Relaxed surfaces of CaAlLiN2 (P-1)

Miller indices refer to the conventional cell with roughly a = 5.8 Å, b = 6.8 Å, c = 8.8 Å, alpha = 101.2°, beta = 90.3°, gamma = 90.0°. A slab's termination, or an adsorbate's site, needn't be the most stable one. Unless it was free, the lattice is the bulk crystal's, which may come from another functional.

A (203) slab (36 Al, 36 Ca, 36 Li and 72 N atoms), relaxed in r2SCAN with the first 72 atoms held:
180
Lattice="6.8277 0 0 -2.9976 24.5539 0 0 0 27.2196" pbc="T T F"
Li 0.311 23.319 11.426
Ca 3.508 4.226 11.506
Li 3.475 6.99 11.488
Ca 3.637 12.426 11.504
Li 3.859 15.148 11.456
Ca 0.113 3.938 11.649
Ca 0.242 12.138 11.647
Ca 0.376 20.459 11.577
Ca 3.79 20.459 11.577
Li -0.109 1.216 11.697
Li 0.275 9.374 11.665
Li 0.442 17.599 11.727
Al 3.563 1.187 11.788
Al 3.61 9.405 11.795
Al 3.592 17.544 11.777
N 1.894 2.15 12.003
N 5.25 10.376 12.033
N 2.097 10.564 12.037
N -1.52 18.489 11.992
N 5.026 2.39 12.066
N 2.112 18.761 12.079
N 0.119 7.832 13.108
N 0.134 16.029 13.15
N -2.794 24.203 13.12
N 3.751 8.105 13.194
N 3.809 16.218 13.153
N 0.337 24.443 13.183
Al 1.666 0.852 13.398
Al 5.467 9.05 13.409
Al -1.379 17.188 13.391
Li 5.337 0.823 13.489
Li 1.789 8.994 13.46
Ca 1.989 14.455 13.539
Li 1.956 17.219 13.521
Ca 2.119 22.655 13.537
Ca 1.855 6.134 13.61
Ca 5.269 6.134 13.61
Li 5.2 11.445 13.73
Ca -1.406 14.167 13.682
Li -1.244 19.603 13.698
Ca -1.277 22.367 13.68
Al 5.071 3.219 13.81
Li 1.921 3.275 13.76
Al 2.044 11.417 13.821
Al 2.091 19.635 13.828
N -0.041 4.164 14.026
N 0.375 12.38 14.036
N 3.591 4.437 14.112
N 3.507 12.62 14.1
N 3.731 20.605 14.066
N 0.578 20.794 14.07
N -1.4 18.061 15.141
N 1.613 1.704 15.183
N 5.288 1.893 15.186
N 5.512 9.878 15.153
N 1.816 10.118 15.217
N 2.232 18.334 15.227
Al 0.1 2.863 15.425
Al 0.147 11.081 15.432
Al 3.948 19.279 15.443
Li 3.819 11.053 15.523
Li 0.271 19.223 15.493
Ca 3.468 0.131 15.572
Li 3.435 2.895 15.555
Ca 3.597 8.331 15.57
Ca 0.336 16.364 15.643
Ca 3.75 16.364 15.643
Li 0.235 5.279 15.732
Ca 0.202 8.043 15.714
Ca -2.925 24.397 15.716
Li 0.402 13.504 15.793
Li 3.682 21.675 15.763
Li -0.075 4.793 7.648
Ca 0.169 7.517 7.591
Li 0.467 12.974 7.641
Ca 0.206 15.704 7.576
Ca 0.3 23.963 7.557
Li 0.519 21.255 7.719
N 1.786 6.034 7.935
N -1.438 14.23 7.924
N -1.329 22.457 7.95
Al 3.523 5.462 8.007
N 5.126 6.317 8.043
Al 3.65 13.653 8.01
Al 3.726 21.927 8.009
N 2.051 14.508 8.059
N 2.082 22.726 8.062
N 3.374 3.969 9.144
N 3.805 12.162 9.146
N 3.851 20.357 9.078
N 0.199 11.847 9.247
N 0.165 3.673 9.265
N 0.243 20.076 9.297
Ca 5.2 2.183 9.446
Al 1.603 4.844 9.396
Al -1.235 13.041 9.381
Ca 2.051 18.575 9.42
Al -1.243 21.206 9.386
Li 5.417 4.903 9.501
Ca 5.356 10.186 9.539
Ca 1.996 10.322 9.489
Li 1.761 13.109 9.513
Li 1.955 21.303 9.53
Ca 1.682 1.89 9.604
Li 2.026 7.376 9.64
Li -1.711 15.522 9.573
Ca -1.363 18.278 9.602
Li -1.346 23.689 9.606
Al 5.046 7.317 9.7
Al 2.114 15.549 9.718
Al 2.175 23.75 9.726
N -0.007 8.217 9.828
N 0.378 16.451 9.816
N 3.601 0.325 9.878
N 6.766 0.15 10.033
N 3.633 8.539 10.075
N 3.534 16.733 10.058
N 1.651 5.804 11.125
N 5.301 6.026 11.127
N -1.292 13.981 11.076
N -1.375 22.161 11.094
N 1.858 14.267 11.154
N 2.269 22.458 11.169
Al 0.128 6.951 11.323
Al 0.17 15.177 11.327
Al 3.973 23.375 11.4
Al 3.586 5.318 15.896
Al 3.541 13.451 15.905
Al 0.545 21.65 15.893
N 5.237 6.248 16.097
N 2.067 6.469 16.102
N -1.568 14.355 16.091
N -1.139 22.572 16.064
N 2.006 22.848 16.144
N 2.075 14.656 16.178
N 0.079 3.734 17.145
N 0.084 11.906 17.177
N 4.01 20.111 17.15
N 3.72 4.056 17.393
N 3.757 12.12 17.359
N 0.333 20.386 17.402
Al 5.493 4.952 17.52
Al -1.358 13.067 17.506
Al -1.401 21.289 17.497
Li 1.688 4.889 17.578
Ca 1.943 10.349 17.601
Ca 2.083 18.563 17.617
Li 2.427 21.311 17.645
Ca 1.711 1.942 17.732
Ca 5.182 2.083 17.68
Li 5.117 7.36 17.727
Ca 5.395 10.056 17.743
Li 1.719 13.151 17.664
Li -1.049 15.504 17.75
Li -1.047 23.721 17.708
Al 2.112 7.42 17.829
Ca -1.314 18.273 17.795
Al 1.948 23.786 17.839
Al 1.943 15.649 17.883
N 0.484 16.76 17.896
N 3.512 0.428 17.973
N 3.544 8.611 17.975
N 6.733 0.115 18.076
N 0.344 8.292 18.069
N 3.672 16.653 18.103
N 5.413 5.953 19.18
Al 0.19 6.803 19.213
N -1.506 14.045 19.182
Al 3.923 15.225 19.189
N -1.336 22.326 19.16
Al 3.891 23.178 19.211
N 1.928 6.234 19.291
N 2.276 14.382 19.29
N 2.151 22.6 19.297
Ca 3.544 4.745 19.629
Li 3.787 7.469 19.583
Ca 0.507 21.123 19.641
Li 0.246 23.852 19.579
Ca 3.597 12.596 19.656
Li 0.335 14.594 19.727

A (101) slab (18 Al, 18 Ca, 18 Li and 36 N atoms), relaxed in r2SCAN:
90
Lattice="6.8277 0 0 -1.5188 10.4295 0 0 0 30.7845" pbc="T T F"
Ca 1.683 1.695 7.617
N 0.034 0.309 8.244
Li 0.427 9.48 8.23
N 3.525 0.654 8.327
Al 3.595 10.217 8.456
Ca 0.064 4.343 9.271
Li -0.254 1.803 9.642
Al 3.571 2.063 9.719
N 1.764 2.822 9.666
N 5.063 3.163 9.887
N 3.756 8.982 9.863
Al -1.283 9.865 9.917
N 0.163 8.694 10.021
Li 1.694 10.041 10.044
Ca 1.994 7.31 10.533
Ca 5.31 7.141 10.659
Li 2.023 4.425 11.222
Al 4.955 4.362 11.34
N -0.066 5.3 11.306
N 0.174 0.693 11.397
N 3.331 1.053 11.401
Al 1.626 1.927 11.389
Li 5.302 1.972 11.536
N 3.574 5.656 11.495
Ca 3.598 9.752 12.131
Ca 0.187 9.441 12.356
Li 0.298 6.756 12.809
N 1.59 3.151 12.954
N 5.254 3.359 12.98
Al 0.078 4.319 12.968
Al 3.564 6.839 13
N 5.22 7.817 13.018
N 2.071 8.028 12.994
Li 3.417 4.431 13.166
Ca 3.451 1.719 13.675
Ca 0.064 1.44 13.897
N 0.092 5.534 14.522
Li 5.153 9.202 14.484
N 4.979 0.018 14.614
N 3.714 5.832 14.623
Al 5.45 6.785 14.618
Al 2.006 9.213 14.576
N 0.335 10.196 14.608
Li 1.744 6.762 14.693
Ca 1.815 3.982 15.392
Ca 5.229 3.982 15.392
Li 1.886 1.203 16.092
Al 5.008 1.179 16.167
N -0.084 2.132 16.161
N 5.479 7.946 16.171
N 1.777 8.198 16.177
Al 0.105 9.181 16.208
N 3.538 2.431 16.262
Li 3.786 9.191 16.301
Ca 3.566 6.524 16.888
Ca 0.179 6.246 17.109
Li 0.213 3.533 17.618
N 5.238 0.147 17.767
Al 0.066 1.125 17.785
Al 3.552 3.645 17.817
N 5.204 4.605 17.805
N 2.04 4.814 17.83
N 0.04 10.365 17.791
Li 3.332 1.209 17.976
Ca 1.924 8.953 18.428
Ca 5.341 8.642 18.653
Li 5.156 5.992 19.249
N 0.056 2.308 19.289
Al 5.503 3.602 19.445
Al 2.004 6.038 19.396
N 0.299 6.912 19.383
N 3.456 7.271 19.387
N 3.696 2.664 19.478
Li 1.607 3.539 19.562
Ca 5.148 0.823 20.125
Ca 1.636 0.654 20.251
Li 0.417 8.353 20.74
N 1.948 9.699 20.764
N 5.395 4.801 20.898
Al 3.394 8.529 20.868
N 5.183 9.411 20.922
N 1.866 5.142 21.118
Al 0.059 5.901 21.066
Li 3.884 6.161 21.143
Ca 3.566 3.621 21.514
Al 5.344 8.176 22.329
N 0.105 7.311 22.457
N 3.596 7.655 22.54
Li 1.685 8.913 22.555
Ca 1.947 6.269 23.168

A (203) slab (36 Al, 36 Ca, 36 Li and 72 N atoms), relaxed in r2SCAN with the first 78 atoms held:
180
Lattice="6.8277 0 0 -2.9976 24.5539 0 0 0 29.1117" pbc="T T F"
Al 5.071 3.219 11.706
Al 2.044 11.417 11.717
Al 2.091 19.635 11.724
N -0.041 4.164 11.922
N 0.375 12.38 11.932
N 3.591 4.437 12.008
N 3.507 12.62 11.996
N 3.731 20.605 11.963
N 0.578 20.794 11.966
N 5.512 9.878 13.049
N -1.4 18.061 13.037
N 1.613 1.704 13.079
N 5.288 1.893 13.083
N 1.816 10.118 13.113
N 2.232 18.334 13.123
Al 0.1 2.863 13.321
Al 0.147 11.081 13.328
Al 3.948 19.279 13.339
Li 3.819 11.053 13.419
Li 0.271 19.223 13.389
Ca 3.468 0.131 13.469
Li 3.435 2.895 13.451
Ca 3.597 8.331 13.467
Ca 0.336 16.364 13.539
Ca 3.75 16.364 13.539
Li 0.235 5.279 13.628
Ca 0.202 8.043 13.61
Ca -2.925 24.397 13.612
Al 3.552 13.448 13.74
Li 0.402 13.504 13.689
Li 3.682 21.675 13.66
Al 3.57 5.31 13.758
Al 0.526 21.646 13.751
N 5.21 6.28 13.996
N 2.057 6.469 13.999
N -1.56 14.393 13.955
N 2.072 14.666 14.041
N -1.144 22.609 13.966
N 1.988 22.849 14.029
N 0.079 3.737 15.07
N 0.094 11.934 15.112
N 3.769 12.123 15.116
N 3.993 20.108 15.083
N 0.297 20.348 15.146
N 3.711 4.01 15.157
Li 1.749 4.899 15.422
Al 5.427 4.955 15.372
Al -1.419 13.093 15.354
Al -1.372 21.311 15.361
Ca 1.949 10.36 15.502
Li 1.916 13.124 15.484
Ca 2.079 18.56 15.5
Li 2.3 21.282 15.452
Ca 1.815 2.039 15.572
Ca 5.229 2.039 15.572
Ca 5.382 10.072 15.645
Ca -1.317 18.272 15.643
Li 5.16 7.35 15.693
Li -1.284 15.508 15.661
Li -1.117 23.733 15.723
Al 2.004 7.322 15.784
Al 2.051 15.54 15.791
Al 2.033 23.678 15.773
N 6.747 0.069 15.988
N 0.335 8.285 15.999
N 3.691 16.51 16.029
N 0.538 16.699 16.033
N 3.551 0.342 16.075
N 3.467 8.525 16.062
N 5.472 5.783 17.116
N -1.44 13.966 17.104
N -1.425 22.163 17.146
N 2.25 22.352 17.149
N 1.776 6.023 17.179
N 2.192 14.239 17.19
Al 0.107 6.986 17.394
Al 3.908 15.184 17.405
Al 3.89 23.322 17.387
Ca 1.718 1.316 7.528
Li -1.047 23.147 7.584
N -2.933 24.386 7.865
N 3.563 0.169 8.022
Al 2.146 23.833 7.962
N 2.306 22.322 9.074
N -1.298 22.029 9.191
Al -2.735 23.201 9.329
Ca 3.886 20.37 9.351
Ca 0.479 20.528 9.369
Li 6.608 1.027 9.523
Li 0.227 23.356 9.485
Li 0.427 8.899 9.602
Ca 0.15 11.643 9.597
Li 0.391 17.503 9.636
Al 3.618 1.282 9.663
Ca 0.122 3.602 9.68
N 1.802 2.031 9.764
N 5.341 10.169 9.913
N -1.527 18.399 9.898
N 5.13 2.323 10.037
Al 3.6 9.59 9.994
N 1.981 10.42 10.038
Al 3.609 17.643 9.988
N 2.099 18.702 9.998
N -2.8 24.147 11.024
N 3.762 8.086 11.11
N 3.804 16.165 11.071
N 0.362 24.508 11.102
N 0.151 7.746 11.195
N 0.196 16.023 11.226
Al 1.654 0.803 11.268
Al 5.552 8.95 11.344
Al -1.297 17.122 11.331
Li 5.326 0.816 11.415
Ca 1.994 14.461 11.396
Ca 2.134 22.636 11.45
Ca 5.293 6.1 11.524
Ca 1.952 6.214 11.481
Li 1.722 8.984 11.468
Li 1.827 17.204 11.483
Li 2.067 3.267 11.586
Li 5.081 11.422 11.583
Ca -1.416 14.191 11.576
Li -1.219 19.586 11.556
Ca -1.289 22.295 11.617
Ca 3.566 4.285 17.498
Li 3.769 6.969 17.509
Li 0.09 15.127 17.524
Ca 0.439 20.65 17.491
Ca 0.193 12.169 17.648
Ca 3.674 12.289 17.59
Ca 3.85 20.303 17.65
Li 0.344 23.368 17.561
Li 0.195 1.176 17.667
Ca 0.169 3.959 17.664
Li 0.444 9.397 17.66
Li 3.653 17.582 17.7
Al 3.416 9.414 17.78
Al 0.497 17.59 17.84
Al 3.553 1.246 17.853
N 5.211 2.166 18.042
N 2.033 2.4 18.048
N 5.204 10.344 18.004
N 1.99 10.601 17.957
N -1.209 18.44 18.009
N 1.952 18.802 18.085
N 0.064 7.878 19.127
Al 5.373 8.884 19.116
N 3.849 16.076 19.075
N 3.871 24.204 19.1
N 3.694 8.136 19.206
N 0.352 16.362 19.346
Ca 2.032 14.793 19.433
Al -1.463 17.109 19.449
N 0.69 24.548 19.353
Li 1.651 0.821 19.532
Al 5.466 0.884 19.474
Li 1.752 9.234 19.533
Ca 1.972 6.352 19.641
Li 2.364 17.366 19.585
Li -1.073 19.582 19.629
Ca 2.125 22.578 19.636
Li 5.064 3.287 19.659
Ca -1.37 22.379 19.715
Al 2.081 3.375 19.765
Ca 5.357 5.977 19.819
Al 1.894 19.747 19.785
N 3.515 4.559 19.911
N 0.452 20.916 19.92
N 0.309 4.255 20.028
N 3.683 20.601 20.022
N 5.386 1.896 21.124
N -1.408 18.215 21.093
Al 3.837 19.101 21.145
N 1.897 2.191 21.231
Al 0.158 2.757 21.158
N 2.086 18.557 21.248
Li 3.734 3.426 21.532
Li 0.205 19.792 21.524
Ca 3.51 0.7 21.579
Ca 0.436 17.07 21.585

A (11-1) slab (18 Al, 18 Ca, 18 Li and 36 N atoms), relaxed in r2SCAN with the first 38 atoms held:
90
Lattice="8.9707 0 0 4.069 9.2759 0 0 0 27.2658" pbc="T T F"
Al 7.925 0.431 11.443
Li 9.164 3.553 11.402
Ca 8.031 7.771 11.482
Ca 5.227 1.585 11.606
Li 10.722 6.74 11.563
Ca 6.493 4.676 11.731
Li 3.801 5.707 11.65
Al 2.529 2.739 11.77
Li 5.359 8.894 11.811
N 2.94 0.843 12.015
N 4.12 3.772 12.075
N 5.622 6.865 12.216
N 8.663 0.041 13.173
N 10.38 3.371 13.19
N 11.65 6.275 13.381
Al 4.222 7.408 13.412
Li 1.463 1.332 13.452
Ca 9.289 5.474 13.513
Al 3.057 4.389 13.554
Ca 7.841 2.378 13.655
Al 3.654 0.367 13.755
Ca 10.462 8.557 13.797
Li 5.248 3.424 13.858
Al 6.558 6.624 13.898
N 8.1 7.757 13.928
N 5.301 1.386 14.119
N 7.018 4.715 14.137
N 5.158 7.167 15.093
N 2.591 0.984 15.234
N 3.771 3.913 15.294
Al 4.181 2.017 15.539
Li 5.421 5.138 15.499
Ca 0.218 0.08 15.579
Ca 1.484 3.171 15.703
Li 9.028 7.292 15.747
Li 6.979 8.325 15.659
Ca 2.749 6.261 15.827
Al 7.757 4.325 15.867
Li 7.28 4.298 7.532
Ca 8.772 0.034 7.606
Ca 9.806 3.229 7.649
Li 10.817 6.485 7.788
Li 8.823 7.711 7.942
N 10.717 8.482 7.923
N 7.744 2.127 7.983
Al 6.221 0.953 8.139
N 9.23 5.299 8.125
N 5.093 1.913 9.158
N 7.343 7.679 9.191
N 6.369 4.712 9.3
Al 7.88 5.873 9.344
Ca 2.974 0.698 9.484
Al 6.792 2.895 9.49
Ca 4.046 3.991 9.465
N 2.795 6.171 9.726
Al 11.328 8.045 9.693
Al 10.239 5.043 9.79
Ca 5.221 6.998 9.776
Li 9.077 1.808 9.855
N 1.768 3.133 9.933
N 4.051 9.077 9.914
N 8.878 5.559 10.988
N 7.532 2.333 11.162
N 10.433 8.668 11.219
Li 6.545 1.251 15.951
N 9.316 5.377 16.02
N 8.193 2.411 16.066
N 10.86 8.491 16.265
N 6.706 5.008 17.222
N 4.926 1.652 17.35
N 7.974 7.881 17.532
Al 9.496 9.006 17.511
Li 6.7 3.115 17.646
Al 8.346 5.97 17.64
Ca 5.589 6.982 17.698
Ca 2.657 0.773 17.85
Al 8.917 1.838 17.791
Ca 3.739 4.07 17.828
Al 11.859 8.167 17.931
N 0.363 0.01 17.952
N 1.573 2.879 18.145
N 3.412 6.362 18.065
N 10.522 8.783 19.138
N 7.937 2.49 19.249
Al 9.254 3.815 19.159
N 9.141 5.594 19.279
Li 10.942 6.275 19.323
Li 8.959 7.515 19.512
Ca 5.919 1.609 19.634
Li 8.368 0.481 19.716

A (001) slab (24 Al, 24 Ca, 24 Li and 48 N atoms), relaxed in r2SCAN:
120
Lattice="6.8277 0 0 0.08 11.5423 0 0 0 32.3214" pbc="T T F"
Ca 0.023 0.214 7.485
Ca 3.657 6.304 7.622
Li 3.511 1.168 8.16
N 1.632 1.415 8.416
Li 2.126 9.34 8.425
N 5.406 1.653 8.543
Li 2.17 3.311 8.509
N 1.919 7.342 8.465
N 5.317 7.514 8.631
Al 5.141 3.427 8.903
Al 5.181 9.298 8.886
N 0.085 9.901 9.079
Al 0.326 7.873 9.192
N 6.787 4.027 9.437
N 3.661 4.344 9.423
Al 0.301 2.166 9.458
N 3.716 10.018 9.645
Li 3.317 7.911 9.666
Ca 1.702 5.563 10.172
Ca 1.935 11.476 10.294
Ca 5.245 5.972 10.437
Ca 5.075 0.304 10.472
N 0.292 7.357 11.152
Li 6.873 9.449 11.209
N 0.239 1.534 11.279
Al 3.567 3.561 11.356
Li 6.761 3.643 11.384
N 3.398 1.68 11.539
N 3.468 7.499 11.544
Al 3.646 9.399 11.5
N 1.913 4.111 12.168
N 1.944 9.897 12.207
Al 1.708 2.203 12.317
Li 5.453 7.932 12.329
Al 1.738 7.975 12.253
Li 5.359 2.137 12.374
N 5.046 4.241 12.397
N 5.135 10.057 12.446
Ca 0.159 5.644 13.202
Ca 0.209 11.394 13.2
Ca 3.542 5.947 13.291
Ca 3.523 0.202 13.381
N 1.68 7.333 14.137
N 1.648 1.572 14.175
Al 5.1 3.616 14.243
Li 1.996 9.448 14.237
N 5.315 1.708 14.314
Li 1.953 3.693 14.254
N 5.38 7.482 14.29
Al 5.17 9.392 14.264
N 6.822 4.133 15.045
Al 0.131 2.221 15.144
Al 0.187 7.993 15.145
N 6.88 9.905 15.087
Li 3.522 7.931 15.238
Li 3.468 2.16 15.279
N 3.627 4.266 15.314
N 3.672 10.039 15.317
Ca 5.307 5.828 16.142
Ca 1.833 0.038 16.164
Ca 5.271 0.053 16.179
Ca 1.917 5.843 16.157
N 0.123 1.614 17.007
Li 0.282 3.72 17.042
N 0.158 7.384 17.004
Li 0.308 9.492 17.083
Al 3.62 3.659 17.177
N 3.778 7.518 17.235
Al 3.643 9.43 17.176
N 3.756 1.747 17.276
N 5.262 4.173 18.008
N 5.277 9.941 18.032
Li 1.797 2.187 18.067
Al 5.478 2.265 18.078
N 2.102 4.309 18.146
Li 1.834 7.975 18.084
Al 5.488 8.031 18.057
N 2.15 10.09 18.184
Ca 0.227 5.679 18.941
Ca 0.288 11.476 19.031
Ca 3.591 0.237 19.119
Ca 3.622 6.029 19.121
N 5.532 1.64 19.925
Li 5.219 3.743 19.947
N 5.523 7.366 19.875
Al 2.043 3.677 20.005
Li 5.205 9.491 19.992
N 1.886 7.526 20.115
Al 2.092 9.448 20.069
N 1.837 1.769 20.153
N 0.352 4.201 20.782
Al 0.184 8.024 20.821
N 0.362 9.924 20.778
Li 3.817 2.237 20.937
Al 0.183 2.32 20.965
N 3.512 4.346 21.042
Li 3.785 7.974 21.112
N 3.538 10.066 21.169
Ca 5.503 5.577 21.849
Ca 5.413 11.451 21.885
Ca 1.895 5.947 22.027
Ca 2.049 0.318 22.15
N 0.115 7.405 22.676
Li 0.513 9.512 22.655
N 0.089 1.536 22.898
N 3.791 1.854 22.884
Al 3.449 3.715 22.863
Al 3.504 9.549 23.129
N 3.745 7.521 23.242
Al 5.437 2.454 23.418
Al 5.477 8.125 23.435
N 5.34 9.909 23.69
Li 1.58 2.57 23.813
N 5.172 4.228 23.779
N 2.118 4.465 23.906
Li 1.704 8.083 23.897
N 1.911 10.08 23.856
Li 0.239 4.712 24.161
Ca 0.173 11.119 24.699
Ca 3.727 5.667 24.837

A (1-10) slab (36 Al, 36 Ca, 36 Li and 72 N atoms), relaxed in r2SCAN:
180
Lattice="8.9095 0 0 -2.446 17.4094 0 0 0 28.2058" pbc="T T F"
Ca 6.112 17.379 7.461
Li 6.249 8.225 7.66
Li 3.764 16.566 7.794
N 6.716 0.987 7.971
Li 3.233 6.423 7.962
N 5.4 9.85 7.981
Li 1.879 14.917 8.016
N 2.344 4.684 8.242
Ca 0.012 5.518 8.201
N 1.061 13.245 8.197
Ca -1.159 14.04 8.189
N 5.48 15.368 8.446
N 6.746 6.57 8.615
Li 5.231 13.162 8.597
Al 3.838 3.753 8.728
Ca 0.039 11.136 8.694
Al 2.563 12.324 8.701
Li 6.476 4.642 8.769
N 3.66 1.901 9.016
Ca 1.35 2.696 9.029
N 2.362 10.517 9.033
Al 5.274 0.91 9.149
Al 4.03 9.522 9.11
N 6.886 12.259 9.342
N 2.478 16.308 9.346
Al 7.582 1.765 9.431
N 8.089 3.586 9.361
Al 6.347 10.392 9.423
N 3.623 7.598 9.546
N 0.289 0.553 9.698
Al 4.053 15.164 9.741
Al 5.255 6.567 9.772
Ca 0.198 17.233 9.829
Ca 1.363 8.531 9.888
N -0.961 9.294 9.896
N 3.584 13.324 9.933
N 4.826 4.653 10.038
Al 6.377 16.05 10.028
Al 7.578 7.428 10.069
N -0.97 15.044 10.432
N 0.235 6.362 10.512
Ca 2.517 5.577 10.581
Li 5.255 12.162 10.641
Ca 1.272 14.161 10.593
Li 6.487 3.491 10.705
N 6.207 1.507 10.779
N 4.947 10.217 10.847
Al -0.143 4.464 10.892
Al -1.344 13.074 10.872
Ca 3.84 2.54 11.338
Ca 2.601 11.182 11.324
N 4.992 15.823 11.321
N 6.209 7.173 11.447
Li 7.888 0.419 11.469
Li 1.149 1.481 11.537
N 1.465 3.526 11.451
Li 6.667 9.179 11.488
Li -0.102 10.228 11.52
N 0.258 12.25 11.517
Ca 4.01 8.244 11.846
Ca 2.798 16.898 11.82
N 2.945 0.538 12.286
Li 7.991 6.302 12.292
Li 1.257 7.277 12.302
Li 6.778 14.956 12.285
Li 0.035 15.958 12.252
N 1.704 9.248 12.368
N 6.481 12.906 12.437
N 7.7 4.205 12.455
Ca 5.363 5.221 12.474
Ca 4.168 13.879 12.467
N 1.73 14.913 12.948
Al 0.408 3.281 13.026
N 2.935 6.215 13.018
Li 2.693 4.237 13.139
Al -0.817 11.996 13.055
Li 1.479 12.911 13.128
Ca 5.405 10.908 13.23
N 0.037 1.358 13.309
Ca 6.638 2.197 13.268
N -1.204 10.082 13.379
N 4.372 3.062 13.639
N 3.146 11.762 13.628
Al 1.61 0.315 13.678
Al 0.37 9.049 13.72
Al 3.932 1.191 13.886
Al 2.698 9.906 13.925
N -1.217 15.844 13.922
N -0.015 7.149 14
Ca 6.563 7.97 14.037
N 5.487 0.08 14.205
Ca 5.373 16.668 14.168
Al 1.54 6.038 14.32
N 4.243 8.794 14.284
Al 0.328 14.732 14.281
Al 3.862 6.914 14.527
Al 2.657 15.589 14.486
N 1.101 4.167 14.566
N -0.119 12.877 14.578
N 4.231 14.557 14.827
Ca 7.745 5.032 14.938
N 5.436 5.871 14.896
Ca 6.532 13.731 14.976
Li 2.779 2.992 15.067
Li 1.548 11.727 15.078
N 2.538 1.014 15.188
Al 5.064 3.948 15.18
Al 3.843 12.642 15.151
N 1.297 9.726 15.258
Ca 0.11 2.008 15.731
Ca -1.141 10.76 15.739
N 6.682 3.024 15.751
N 5.455 11.733 15.769
N 1.322 15.391 15.838
Li 6.391 0.928 15.914
N 2.528 6.691 15.92
Li 5.158 9.683 15.921
Li 1.769 17.362 15.904
Li 2.992 8.681 15.954
Ca 0.229 7.74 16.386
Ca -0.983 16.394 16.36
Li 4.323 5.749 16.669
Li 6.494 6.81 16.737
N 2.768 12.388 16.689
Li 3.128 14.41 16.685
Li 5.269 15.46 16.718
N 8.173 0.056 16.759
N 4.008 3.703 16.755
Ca 1.633 4.689 16.868
N 6.944 8.815 16.885
Ca 0.426 13.456 16.882
Al 5.615 2.765 17.314
Al 4.37 11.565 17.333
N -0.734 5.722 17.427
N -1.921 14.422 17.359
Li 7.895 3.738 17.501
Ca 2.956 1.652 17.625
Ca 1.754 10.477 17.612
Li 6.681 12.477 17.565
N 5.238 0.868 17.694
N 3.997 9.594 17.774
Al 4.358 17.211 18.137
N 0.647 2.577 18.168
Al 5.559 8.588 18.178
N -0.557 11.315 18.273
N 3.988 15.345 18.31
Ca 1.664 16.107 18.318
Al 0.218 0.662 18.434
Ca 2.829 7.405 18.377
N 5.183 6.676 18.508
Al -1.027 9.475 18.464
N -0.596 17.041 18.66
N 6.293 3.643 18.845
Al 6.8 5.464 18.774
Al 5.589 14.247 18.783
N 0.548 8.33 18.86
N 5.05 12.38 18.864
Al 0.199 6.319 19.057
Al -1.004 15.117 19.095
Ca 4.123 4.534 19.176
N 1.813 5.328 19.19
N 0.664 14.122 19.172
Li 7.906 2.587 19.437
Al 1.635 3.476 19.478
Al 0.464 12.315 19.505
Ca 2.987 13.503 19.512
N 7.636 0.659 19.591
Li 6.705 11.476 19.609
N 6.456 9.271 19.759
Ca 5.46 1.711 20.005
N 3.128 2.545 19.964
Ca 4.185 10.598 20.017
N 1.966 11.393 20.008
Li 2.24 0.807 20.243
N 7.666 6.242 20.235
Li 1.147 9.721 20.19
N 6.536 14.789 20.225
Li -0.738 8.073 20.412
Li 5.687 16.414 20.545
Ca 5.824 7.26 20.745
